Relaxed structures from a DFT study of interstitial O in a stack of monoclinic ZrO2(010) between TiN(001) electrodes

They can include metastable forms and reference structures, such as a clean host or a free molecule. Learned potentials proposed many of the starting structures, and made any amorphous part.

A periodic cell (N60O113Ti60Zr56, net moment 0.6 μB), relaxed in r2SCAN:
289
Lattice="10.6607 0 0 3.6445 10.1684 0 0.1102 0.0105 29.9772" pbc="T T T"
Ti 3.177 0.583 0.035
Ti 5.575 2.367 0.022
N 5.863 4.407 0.043
Ti 3.793 4.841 0.037
N 12.344 5.236 0.017
Ti 10.252 5.698 0.015
Ti 6.178 6.495 0.05
Ti 12.629 7.249 0.049
N 10.608 7.775 0.043
Ti 4.477 8.948 0.016
N 7.587 1.89 0.051
Ti 7.89 3.994 0.088
Ti 8.538 8.144 0.076
N 6.47 8.633 0.051
Ti 10.864 9.932 0.067
Ti 1.09 1.007 2.006
N 1.397 3.135 2.039
Ti 9.996 3.556 2.019
Ti 12.972 9.46 2.03
Ti 5.212 0.161 2.082
N 3.151 0.599 2.066
N 9.66 1.437 2.069
Ti 7.586 1.861 2.134
N 5.524 2.294 2.102
Ti 3.455 2.737 2.085
N 7.917 3.981 2.1
Ti 5.836 4.399 2.145
N 3.771 4.829 2.101
Ti 12.353 5.232 2.105
N 10.28 5.661 2.105
N 6.152 6.517 2.114
Ti 4.085 6.93 2.118
N 12.666 7.333 2.086
Ti 10.597 7.758 2.122
N 8.531 8.212 2.126
Ti 6.461 8.646 2.132
N 4.396 9.056 2.096
N 10.911 9.899 2.117
Ti 8.216 6.106 2.152
N 1.236 1.148 3.99
N 12.826 9.296 4.013
Ti 9.674 1.504 4.107
N 5.21 0.168 4.214
Ti 3.147 0.606 4.18
N 7.623 1.847 4.248
Ti 5.539 2.283 4.215
N 3.474 2.721 4.193
Ti 1.389 3.149 4.213
N 9.981 3.533 4.226
N 5.841 4.4 4.241
Ti 3.766 4.816 4.202
N 12.358 5.239 4.236
Ti 10.286 5.639 4.229
N 8.222 6.095 4.236
Ti 6.148 6.522 4.23
N 4.079 6.965 4.217
Ti 12.649 7.335 4.192
N 10.585 7.767 4.245
Ti 8.543 8.219 4.22
N 6.442 8.652 4.231
Ti 4.357 9.09 4.232
Ti 10.931 9.9 4.231
Ti 7.923 3.959 4.251
O 10.455 0.246 5.326
Ti 5.209 0.177 6.323
N 3.113 0.599 6.336
Ti 3.471 2.705 6.304
N 1.384 3.119 6.344
N 3.77 4.816 6.314
Ti 8.233 6.091 6.325
N 6.162 6.514 6.331
Ti 4.087 6.907 6.315
N 8.536 8.215 6.341
Ti 6.509 8.615 6.334
Ti 1.094 1.068 6.391
Ti 7.553 1.862 6.365
N 5.516 2.282 6.363
Ti 9.963 3.623 6.433
N 7.896 3.986 6.354
Ti 5.835 4.402 6.362
Ti 12.368 5.249 6.399
N 10.29 5.686 6.353
N 12.672 7.378 6.356
Ti 10.58 7.771 6.396
N 10.939 9.903 6.351
N 4.516 8.874 6.473
Ti 12.964 9.427 6.469
N 9.52 1.687 6.647
N 5.192 0.164 8.423
N 1.07 1.053 8.435
N 3.447 2.702 8.413
Ti 1.434 3.119 8.416
Ti 7.869 3.961 8.411
Ti 3.807 4.814 8.374
Ti 10.222 5.677 8.417
N 8.231 6.086 8.413
Ti 6.168 6.544 8.401
N 4.101 6.923 8.404
Ti 12.77 7.369 8.437
Ti 8.482 8.239 8.408
Ti 4.472 9.007 8.427
Ti 10.854 9.966 8.404
Ti 3.155 0.604 8.459
Ti 9.643 1.483 8.515
Ti 5.462 2.231 8.459
N 5.838 4.396 8.489
N 12.379 5.27 8.521
N 10.589 7.788 8.538
N 6.485 8.629 8.547
N 7.533 1.838 8.554
N 13.028 9.499 8.598
N 9.945 3.588 8.683
O 3.019 0.484 10.439
O 3.85 4.808 10.446
O 6.224 6.536 10.444
O 1.317 3.277 10.513
O 4.484 9.067 10.495
O 11.044 9.788 10.494
O 5.55 2.397 10.636
O 7.787 3.709 10.573
O 8.436 8.219 10.588
O 9.478 1.498 10.741
Zr 5.832 4.57 10.694
Zr 1.995 5.347 10.709
O 10.452 5.644 10.697
O 12.608 7.464 10.662
Zr 10.357 7.795 10.694
Zr 13.242 9.483 10.869
Zr 9.756 3.701 10.953
Zr 6.439 8.501 11.026
Zr 7.2 1.537 11.253
Zr 1.778 1.533 11.522
O 0.571 0.368 12.719
O 10.813 3.061 12.693
O 6.059 0.504 12.781
O 5.539 4.754 12.753
O 8.492 5.064 12.829
O 2.436 5.291 12.804
O 5.364 7.578 12.783
O 10.595 7.63 12.79
O 6.863 9.744 12.777
O 12.345 9.896 12.761
O 2.83 2.364 12.995
O 7.997 2.436 13.014
Zr 9.747 1.399 13.715
Zr 4.181 6.116 13.734
Zr 4.427 1.172 13.753
Zr 9.491 6.331 13.941
Zr 6.994 4.082 14.043
Zr 1.509 3.85 14.117
Zr 10.856 9.305 14.087
Zr 5.511 9.102 14.188
O 4.996 2.876 14.704
O 3.812 7.911 14.768
O 9.083 8.127 14.761
O 10.342 2.804 15.118
O 10.859 5.338 15.065
O 5.476 5.364 15.242
O 3.354 0.29 15.277
O 8.662 0.364 15.254
O 2.856 5.255 15.281
O 8.122 5.404 15.341
O 0.677 0.247 15.355
O 5.997 0.327 15.387
O 2.279 2.831 15.627
O 11.817 8.01 15.567
O 7.5 2.942 15.701
O 6.5 8.001 15.664
Zr 4.063 3.859 16.272
Zr 13.579 9.067 16.264
Zr 9.267 3.875 16.419
Zr 8.267 9.101 16.369
Zr 11.984 6.273 16.725
Zr 2.014 1.136 16.808
Zr 7.345 1.181 16.817
Zr 6.61 6.264 16.783
O 2.984 7.336 17.412
O 3.843 2.185 17.463
O 8.325 7.352 17.451
O 9.083 2.23 17.58
O 10.521 4.905 17.738
O 5.177 4.857 17.798
O 4.237 9.91 17.849
O 2.511 4.859 17.91
O 6.899 9.946 17.939
O 9.575 9.943 17.884
O 12.243 9.94 17.914
O 7.843 4.877 17.952
O 1.108 2.248 18.222
O 11.002 7.324 18.248
O 6.45 2.262 18.28
O 5.647 7.297 18.292
Zr 3.9 6.223 18.908
Zr 9.263 6.258 18.931
Zr 10.06 1.115 18.982
Zr 4.734 1.17 18.996
Zr 6.529 3.999 19.395
Zr 11.877 3.974 19.36
Zr 5.652 9.036 19.393
Zr 10.982 9.066 19.402
O 4.771 2.927 20.058
O 10.12 2.884 20.062
O 3.892 7.965 20.069
O 9.242 7.977 20.101
O 2.619 5.386 20.44
O 10.627 5.358 20.429
O 0.811 0.264 20.485
O 3.472 0.26 20.501
O 6.133 0.281 20.528
O 8.789 0.26 20.517
O 5.285 5.381 20.5
O 7.964 5.383 20.456
O 2.137 2.884 20.805
O 7.406 2.899 20.877
O 6.598 7.999 20.896
O 11.864 7.986 20.903
Zr 9.176 3.927 21.501
Zr 3.845 3.985 21.522
Zr 13.647 8.994 21.537
Zr 8.333 9.031 21.582
Zr 2.092 1.139 21.987
Zr 11.867 6.218 21.981
Zr 6.572 6.259 22.005
Zr 7.363 1.222 22.095
O 3.802 2.285 22.645
O 9.097 2.255 22.701
O 2.846 7.341 22.724
O 8.264 7.355 22.827
O 10.481 4.783 22.93
O 4.213 9.918 22.979
O 9.507 10.062 23.015
O 2.467 4.808 23.089
O 5.14 4.835 23.06
O 7.774 4.841 23.099
O 1.027 2.259 23.304
O 5.463 7.352 23.316
O 6.864 10.1 23.369
O 10.869 7.266 23.464
O 12.126 10.082 23.468
O 6.431 2.336 23.565
Zr 10.148 1.171 24.143
Zr 9.266 5.954 24.121
Zr 3.833 6.202 24.152
Zr 4.7 1.421 24.265
Zr 10.588 9.012 24.53
Zr 12.05 3.79 24.624
Zr 5.521 8.951 24.587
Zr 6.387 4.206 24.701
O 2.773 2.596 25.46
O 10.243 2.641 25.503
O 10.649 5.004 25.544
O 4.009 7.786 25.491
O 5.623 0.069 25.605
O 0.839 0.284 25.583
O 5.19 5.541 25.614
O 2.393 5.638 25.599
O 9.633 7.393 25.645
O 5.194 2.878 25.652
O 7.96 5.207 25.684
O 6.899 8.246 25.799
O 11.958 8.665 25.951
Zr 11.51 6.642 26.527
Zr 7.846 6.968 26.923
Zr 3.786 2.991 27.305
Zr 4.321 6.753 27.292
Zr 10.147 3.641 27.387
Zr 1.299 0.849 27.586
Zr 5.418 0.179 27.713
O 3.336 0.841 27.706
Zr 12.89 9.453 27.742
O 9.89 1.343 27.825
O 1.482 3.017 27.8
O 3.865 4.869 27.944
O 10.332 5.667 27.904
O 12.931 7.294 27.911
O 4.385 9.014 27.91
O 5.545 2.222 28.018
O 6.202 6.576 27.983
O 8.698 8.346 28.033
O 11.022 10.072 27.993
N 1.2 0.983 29.827
N 10.069 3.571 29.79
N 5.312 0.18 29.949
N 3.559 2.749 29.891
Ti 1.492 3.233 29.936
N 4.204 6.929 29.913
N 13.071 9.47 29.882
Ti 9.705 1.492 29.969
N 8.322 6.1 29.971

A periodic cell (N60O113Ti60Zr56, net moment 0.7 μB), relaxed in r2SCAN:
289
Lattice="10.6607 0 0 3.6445 10.1684 0 0.1102 0.0105 29.9772" pbc="T T T"
Ti 3.149 0.506 0.045
Ti 9.577 1.405 0.009
N 7.571 1.811 0.03
Ti 5.564 2.292 0.001
N 5.847 4.33 0.015
Ti 3.766 4.774 0.01
N 12.334 5.165 0.018
Ti 10.245 5.631 0.002
Ti 6.159 6.416 0.017
N 10.592 7.7 0.045
N 6.452 8.562 0.035
Ti 4.452 8.884 0.011
Ti 7.88 3.923 0.059
Ti 12.627 7.192 0.051
Ti 8.52 8.063 0.055
Ti 10.853 9.838 0.07
Ti 1.051 0.909 2.031
N 9.636 1.349 2.047
N 1.366 3.037 2.048
Ti 9.97 3.469 2.027
Ti 12.955 9.389 2.041
Ti 5.192 0.061 2.078
N 3.118 0.505 2.06
Ti 7.566 1.778 2.119
N 5.495 2.202 2.058
Ti 3.421 2.649 2.066
N 7.897 3.894 2.072
Ti 5.812 4.32 2.123
N 3.747 4.74 2.078
Ti 12.338 5.15 2.106
N 10.267 5.579 2.09
Ti 8.198 6.018 2.122
N 6.133 6.428 2.083
Ti 4.071 6.844 2.096
N 12.656 7.268 2.094
Ti 10.586 7.684 2.122
N 8.517 8.121 2.106
Ti 6.445 8.542 2.107
N 4.377 8.964 2.062
N 10.898 9.814 2.114
Ti 3.104 0.495 4.147
Ti 9.641 1.334 4.069
Ti 5.496 2.184 4.141
N 5.178 0.066 4.18
N 1.033 0.911 4.156
N 7.574 1.757 4.206
N 3.425 2.603 4.159
Ti 1.336 3.018 4.188
N 9.95 3.439 4.196
Ti 7.899 3.858 4.217
N 5.814 4.291 4.199
Ti 3.734 4.712 4.19
N 12.331 5.14 4.209
Ti 10.268 5.543 4.206
N 8.199 5.986 4.205
Ti 6.127 6.409 4.185
N 4.057 6.837 4.181
Ti 12.642 7.276 4.192
N 10.579 7.683 4.224
Ti 8.52 8.108 4.199
N 6.441 8.534 4.19
Ti 4.356 8.973 4.177
N 12.965 9.393 4.197
Ti 10.918 9.813 4.214
Ti 1.122 0.871 6.248
Ti 3.457 2.57 6.249
Ti 5.142 0.064 6.266
N 3.103 0.465 6.281
O 9.625 1.323 6.297
Ti 7.441 1.762 6.277
N 5.483 2.17 6.289
N 1.342 3.005 6.29
N 7.877 3.843 6.308
Ti 5.817 4.285 6.282
N 3.743 4.704 6.286
Ti 12.342 5.164 6.329
N 10.26 5.561 6.318
Ti 8.19 5.96 6.289
N 6.124 6.395 6.305
Ti 4.057 6.834 6.262
N 12.643 7.242 6.299
Ti 10.557 7.646 6.347
N 8.497 8.097 6.311
Ti 6.43 8.508 6.279
N 4.366 8.952 6.281
Ti 12.961 9.271 6.339
N 10.897 9.8 6.312
Ti 9.942 3.526 6.357
N 5.157 0.037 8.35
N 1.013 0.909 8.31
N 3.41 2.565 8.334
Ti 1.38 2.945 8.344
Ti 3.778 4.683 8.335
N 4.054 6.816 8.324
Ti 4.413 8.919 8.342
Ti 10.828 9.852 8.349
Ti 3.094 0.481 8.416
Ti 9.655 1.318 8.418
N 7.546 1.701 8.383
Ti 7.85 3.838 8.38
Ti 10.2 5.495 8.383
N 8.191 5.953 8.368
Ti 6.121 6.385 8.425
Ti 12.719 7.269 8.356
Ti 8.428 8.095 8.359
N 5.804 4.27 8.463
N 12.36 5.145 8.483
N 10.538 7.66 8.487
N 6.428 8.492 8.463
N 12.981 9.37 8.483
Ti 5.43 2.125 8.574
N 9.931 3.413 8.553
O 2.887 0.315 10.345
O 9.535 1.301 10.425
N 5.471 2.234 10.425
O 1.359 3.11 10.392
O 3.814 4.67 10.391
O 6.136 6.388 10.384
O 4.389 8.844 10.403
O 11.015 9.668 10.447
O 7.808 3.663 10.465
O 12.537 7.321 10.535
O 8.389 8.095 10.525
Zr 1.952 5.212 10.736
O 10.42 5.457 10.65
Zr 10.315 7.665 10.67
Zr 13.183 9.373 10.782
Zr 5.77 4.32 10.94
Zr 6.363 8.375 10.941
Zr 9.785 3.388 10.955
Zr 7.155 1.503 11.286
Zr 2.152 1.608 11.687
O 8.721 2.355 12.541
O 11.147 3.126 12.628
O 0.837 0.474 12.718
O 6.204 2.865 12.725
O 10.587 7.579 12.738
O 12.586 9.73 12.734
O 3.417 0.034 12.795
O 6.254 0.323 12.768
O 5.303 5.166 12.774
O 2.395 5.493 12.771
O 5.591 7.833 12.789
O 8.199 5.189 12.902
O 3.123 2.665 13.08
Zr 4.788 1.442 13.736
Zr 9.978 1.403 13.738
Zr 4.088 6.375 13.767
Zr 9.386 6.375 13.919
Zr 10.999 9.275 14.039
Zr 1.572 3.986 14.134
Zr 6.723 4.285 14.127
Zr 5.738 9.368 14.158
O 3.94 8.179 14.726
O 9.203 8.188 14.788
O 10.439 2.934 15.041
O 5.067 3.04 15.047
O 10.823 5.448 15.048
O 8.797 0.423 15.206
O 6.152 0.427 15.32
O 3.532 0.509 15.315
O 2.847 5.445 15.277
O 5.439 5.608 15.285
O 0.83 0.415 15.363
O 8.117 5.551 15.427
O 7.666 2.992 15.501
O 11.947 8.085 15.555
O 2.303 3.009 15.7
O 6.61 8.188 15.664
Zr 9.321 4.006 16.317
Zr 8.372 9.248 16.331
Zr 13.702 9.191 16.265
Zr 4.024 4.056 16.393
Zr 12.01 6.396 16.712
Zr 2.126 1.275 16.818
Zr 7.44 1.321 16.753
Zr 6.669 6.446 16.802
O 3.051 7.454 17.406
O 9.147 2.366 17.526
O 8.369 7.509 17.488
O 3.826 2.382 17.599
O 10.558 5.016 17.715
O 5.225 5.016 17.849
O 2.543 5.006 17.923
O 7.882 5 17.949
O 4.318 10.03 17.851
O 9.66 10.084 17.851
O 12.311 10.072 17.888
O 6.994 10.077 17.958
O 1.134 2.363 18.221
O 6.494 2.406 18.203
O 11.047 7.448 18.23
O 5.688 7.454 18.306
Zr 10.107 1.24 18.946
Zr 3.945 6.371 18.928
Zr 9.306 6.358 18.904
Zr 4.807 1.282 18.983
Zr 11.912 4.077 19.343
Zr 6.581 4.114 19.375
Zr 5.717 9.182 19.393
Zr 11.039 9.183 19.372
O 4.863 3.013 20.097
O 10.16 2.988 20.05
O 3.947 8.091 20.083
O 9.303 8.079 20.096
O 2.667 5.491 20.447
O 10.669 5.461 20.411
O 0.855 0.389 20.484
O 3.53 0.369 20.516
O 6.189 0.381 20.511
O 8.835 0.362 20.499
O 5.329 5.49 20.505
O 8.008 5.485 20.451
O 2.183 2.987 20.797
O 7.463 2.984 20.849
O 6.644 8.103 20.898
O 11.909 8.087 20.885
Zr 9.212 4.018 21.478
Zr 3.891 4.075 21.504
Zr 13.679 9.101 21.526
Zr 8.384 9.108 21.557
Zr 2.134 1.242 21.979
Zr 11.906 6.313 21.955
Zr 6.61 6.351 21.991
Zr 7.401 1.312 22.067
O 9.128 2.339 22.689
O 3.823 2.391 22.664
O 2.875 7.438 22.719
O 8.3 7.437 22.827
O 10.519 4.864 22.906
O 4.247 10.004 22.976
O 9.542 10.14 23.003
O 2.495 4.899 23.089
O 5.17 4.917 23.051
O 7.799 4.915 23.078
O 1.045 2.341 23.302
O 5.488 7.43 23.308
O 3.242 0.03 23.387
O 6.457 2.41 23.544
O 10.895 7.338 23.451
O 12.152 10.159 23.463
Zr 10.158 1.248 24.128
Zr 9.293 6.017 24.093
Zr 3.857 6.284 24.129
Zr 4.734 1.473 24.241
Zr 10.623 9.068 24.509
Zr 12.093 3.865 24.597
Zr 5.524 9.034 24.562
Zr 6.4 4.256 24.672
O 2.777 2.648 25.462
O 10.221 2.678 25.516
O 10.672 5.039 25.512
O 4.037 7.839 25.489
O 5.655 0.111 25.596
O 0.832 0.332 25.588
O 5.209 2.928 25.644
O 5.215 5.601 25.599
O 2.428 5.71 25.61
O 9.642 7.432 25.636
O 7.974 5.254 25.651
O 6.913 8.367 25.793
O 11.986 8.682 25.932
Zr 11.493 6.658 26.517
Zr 7.775 6.998 26.846
Zr 3.786 2.947 27.295
Zr 4.284 6.726 27.26
Zr 10.163 3.621 27.384
Zr 1.289 0.804 27.59
Zr 5.395 0.107 27.685
O 3.323 0.784 27.693
Zr 12.882 9.427 27.73
O 9.875 1.286 27.825
O 1.472 2.954 27.815
O 3.854 4.823 27.922
O 10.389 5.614 27.911
O 12.907 7.274 27.917
O 4.366 8.973 27.905
O 5.537 2.139 27.997
O 6.177 6.559 27.955
O 8.694 8.271 28.029
O 10.992 9.97 28.009
N 1.187 0.91 29.838
N 10.056 3.498 29.793
N 5.288 0.104 29.934
N 3.542 2.677 29.879
Ti 1.476 3.153 29.946
N 4.182 6.863 29.898
N 13.055 9.407 29.888
N 8.311 6.02 29.952

A periodic cell (N60O112Ti60Zr56, net moment 0.6 μB), relaxed in r2SCAN:
288
Lattice="10.6607 0 0 3.6445 10.1684 0 0.1102 0.0105 29.9772" pbc="T T T"
Ti 9.581 1.457 -0.001
Ti 5.571 2.365 0.037
N 12.351 5.262 0.042
Ti 10.254 5.74 0.026
N 8.218 6.101 0.001
Ti 4.487 8.909 0.004
Ti 3.175 0.571 0.063
N 7.599 1.883 0.078
Ti 7.892 4.001 0.099
N 5.862 4.406 0.051
Ti 3.815 4.839 0.059
Ti 6.188 6.477 0.059
Ti 12.639 7.302 0.076
N 10.605 7.807 0.057
Ti 8.546 8.148 0.089
N 6.482 8.61 0.059
Ti 10.862 9.938 0.1
N 1.331 2.651 1.481
Ti 10.036 3.558 1.938
Ti 5.214 0.189 2.117
N 3.144 0.568 2.092
Ti 1.064 0.801 2.072
N 9.675 1.433 2.087
N 5.482 2.305 2.119
Ti 3.343 2.727 2.099
N 7.958 3.979 2.113
N 3.767 4.835 2.128
N 10.289 5.706 2.136
N 6.166 6.503 2.128
Ti 4.105 6.945 2.146
N 12.687 7.432 2.147
Ti 10.613 7.787 2.143
N 8.548 8.221 2.144
Ti 6.475 8.622 2.14
N 4.397 8.984 2.091
Ti 12.973 9.474 2.05
Ti 7.636 1.885 2.174
Ti 5.856 4.387 2.152
Ti 12.342 5.428 2.157
Ti 8.237 6.101 2.166
N 10.924 9.928 2.152
N 1.329 3.508 2.533
N 5.207 0.177 4.227
Ti 3.121 0.611 4.182
N 1.076 1.036 4.196
Ti 9.685 1.351 4.217
N 7.622 1.878 4.246
Ti 5.528 2.285 4.235
N 3.467 2.714 4.24
Ti 7.859 4.001 4.232
Ti 3.771 4.844 4.239
N 8.242 6.099 4.249
Ti 6.177 6.51 4.248
N 4.104 6.953 4.235
N 6.481 8.644 4.245
N 13.008 9.502 4.249
N 5.85 4.405 4.253
N 12.355 5.286 4.298
Ti 10.314 5.798 4.272
Ti 12.696 7.406 4.264
N 10.614 7.824 4.275
Ti 8.539 8.228 4.25
Ti 4.412 9.075 4.256
Ti 10.937 9.922 4.265
Ti 1.47 3.116 4.434
Ti 5.215 0.188 6.328
N 3.153 0.597 6.349
Ti 1.093 1.031 6.345
Ti 7.62 1.86 6.325
Ti 3.479 2.688 6.347
N 7.933 3.978 6.337
N 3.796 4.84 6.34
Ti 8.254 6.1 6.336
N 6.175 6.532 6.335
Ti 4.097 6.971 6.317
Ti 6.493 8.644 6.348
N 9.682 1.451 6.368
N 5.546 2.287 6.369
N 1.4 3.149 6.439
Ti 5.875 4.413 6.376
Ti 12.373 5.282 6.415
N 10.306 5.681 6.37
N 12.694 7.396 6.367
Ti 10.614 7.789 6.419
N 8.552 8.225 6.357
N 4.419 9.082 6.35
Ti 13.01 9.521 6.43
N 10.933 9.921 6.359
Ti 9.972 3.563 6.504
N 5.215 0.172 8.431
Ti 9.671 1.438 8.44
N 3.486 2.701 8.424
Ti 1.484 3.074 8.427
Ti 7.888 3.95 8.399
Ti 3.826 4.856 8.38
Ti 10.243 5.686 8.424
N 8.245 6.087 8.408
Ti 6.174 6.557 8.395
N 4.12 6.974 8.394
Ti 12.79 7.403 8.42
Ti 8.486 8.264 8.408
Ti 4.486 9.083 8.4
Ti 10.881 9.969 8.398
Ti 3.184 0.615 8.478
N 1.086 1.044 8.464
N 7.588 1.834 8.483
Ti 5.492 2.232 8.454
N 5.86 4.413 8.494
N 12.403 5.285 8.542
N 10.602 7.801 8.539
N 6.49 8.65 8.537
N 9.977 3.566 8.616
N 13.044 9.505 8.6
O 3.068 0.493 10.442
O 3.877 4.844 10.441
O 6.237 6.544 10.44
O 1.369 3.259 10.517
O 4.511 9.126 10.486
O 11.045 9.79 10.483
O 5.594 2.401 10.627
O 7.827 3.716 10.555
O 8.447 8.226 10.589
O 9.492 1.478 10.692
Zr 5.87 4.575 10.705
Zr 2.01 5.353 10.719
O 10.462 5.635 10.694
O 12.621 7.469 10.668
Zr 10.364 7.789 10.702
Zr 9.82 3.635 10.816
Zr 13.253 9.495 10.856
Zr 6.443 8.5 11.02
Zr 7.211 1.521 11.294
Zr 1.785 1.487 11.53
O 0.532 0.364 12.725
O 10.784 3.072 12.672
O 5.479 4.733 12.749
O 12.298 9.944 12.734
O 6.029 0.504 12.783
O 2.419 5.288 12.805
O 5.346 7.577 12.777
O 10.582 7.631 12.794
O 6.814 9.77 12.766
O 8.318 5.175 12.864
O 2.808 2.359 13.001
O 7.971 2.455 13.029
Zr 9.722 1.422 13.712
Zr 4.158 6.114 13.727
Zr 4.406 1.181 13.765
Zr 9.44 6.341 13.942
Zr 1.476 3.846 14.11
Zr 6.949 4.108 14.063
Zr 10.841 9.308 14.087
Zr 5.488 9.097 14.191
O 4.972 2.876 14.72
O 3.787 7.914 14.76
O 9.057 8.138 14.754
O 10.329 2.806 15.114
O 10.83 5.338 15.053
O 8.65 0.361 15.248
O 5.458 5.37 15.241
O 3.34 0.283 15.278
O 2.832 5.258 15.28
O 0.667 0.242 15.364
O 5.985 0.326 15.39
O 8.112 5.403 15.383
O 2.255 2.831 15.627
O 11.797 8.011 15.568
O 7.487 2.942 15.707
O 6.482 7.998 15.667
Zr 4.033 3.863 16.281
Zr 13.564 9.067 16.267
Zr 9.252 3.876 16.422
Zr 8.253 9.101 16.375
Zr 11.968 6.268 16.714
Zr 1.999 1.134 16.808
Zr 7.334 1.182 16.816
Zr 6.599 6.263 16.79
O 2.972 7.33 17.407
O 3.828 2.183 17.464
O 8.311 7.354 17.457
O 9.074 2.224 17.58
O 10.512 4.903 17.737
O 5.166 4.855 17.798
O 2.5 4.853 17.908
O 4.225 9.904 17.853
O 6.886 9.944 17.94
O 9.563 9.939 17.887
O 12.23 9.935 17.912
O 7.834 4.874 17.967
O 1.097 2.242 18.225
O 10.992 7.32 18.249
O 6.439 2.256 18.285
O 5.636 7.294 18.299
Zr 3.887 6.221 18.908
Zr 9.255 6.255 18.935
Zr 10.047 1.109 18.982
Zr 4.722 1.166 18.995
Zr 6.52 3.994 19.398
Zr 11.868 3.968 19.361
Zr 5.642 9.032 19.396
Zr 10.971 9.059 19.403
O 4.757 2.925 20.054
O 10.109 2.881 20.059
O 3.878 7.961 20.067
O 9.231 7.973 20.102
O 2.611 5.378 20.441
O 10.62 5.353 20.428
O 0.801 0.26 20.487
O 3.463 0.253 20.501
O 6.122 0.277 20.53
O 8.778 0.251 20.514
O 5.277 5.376 20.502
O 7.958 5.378 20.465
O 2.124 2.879 20.811
O 7.395 2.895 20.883
O 6.588 7.994 20.903
O 11.849 7.98 20.911
Zr 9.171 3.917 21.502
Zr 3.84 3.977 21.523
Zr 13.637 8.986 21.54
Zr 8.326 9.027 21.586
Zr 2.087 1.128 21.986
Zr 6.57 6.25 22.004
Zr 11.862 6.208 21.981
Zr 7.355 1.212 22.092
O 3.806 2.269 22.633
O 9.099 2.235 22.688
O 2.849 7.323 22.716
O 8.27 7.346 22.827
O 10.476 4.775 22.928
O 4.215 9.9 22.976
O 9.504 10.052 23.019
O 2.461 4.793 23.097
O 5.139 4.822 23.06
O 7.774 4.835 23.11
O 1.03 2.245 23.313
O 5.466 7.338 23.32
O 6.863 10.089 23.371
O 10.878 7.252 23.48
O 12.123 10.064 23.464
O 6.427 2.329 23.562
Zr 10.142 1.151 24.138
Zr 9.27 5.945 24.124
Zr 3.835 6.189 24.149
Zr 4.692 1.426 24.269
Zr 10.582 9.003 24.53
Zr 12.066 3.767 24.63
Zr 5.532 8.935 24.59
Zr 6.4 4.196 24.703
O 2.837 2.59 25.419
O 10.194 2.632 25.477
O 10.662 4.993 25.539
O 4.007 7.773 25.482
O 5.615 0.06 25.608
O 0.848 0.276 25.574
O 5.196 5.525 25.614
O 2.404 5.628 25.61
O 9.63 7.383 25.648
O 5.243 2.858 25.672
O 7.985 5.168 25.71
O 6.898 8.205 25.805
O 11.948 8.668 25.963
Zr 11.514 6.636 26.526
Zr 7.859 6.943 26.945
Zr 3.834 2.979 27.3
Zr 10.076 3.648 27.331
Zr 4.321 6.74 27.282
Zr 1.299 0.8 27.593
Zr 5.419 0.167 27.709
O 3.345 0.838 27.68
O 1.45 3.004 27.696
O 9.891 1.312 27.812
Zr 12.875 9.436 27.766
O 10.312 5.676 27.891
O 12.924 7.28 27.925
O 4.384 8.966 27.894
O 5.579 2.204 28.025
O 3.861 4.86 27.95
O 6.201 6.557 27.988
O 8.694 8.344 28.046
O 11.013 10.062 28.023
Ti 1.514 3.389 29.675
N 10.058 3.576 29.729
N 1.214 0.839 29.77
N 3.572 2.754 29.824
N 4.213 6.917 29.929
N 13.072 9.483 29.91
N 5.304 0.182 29.962
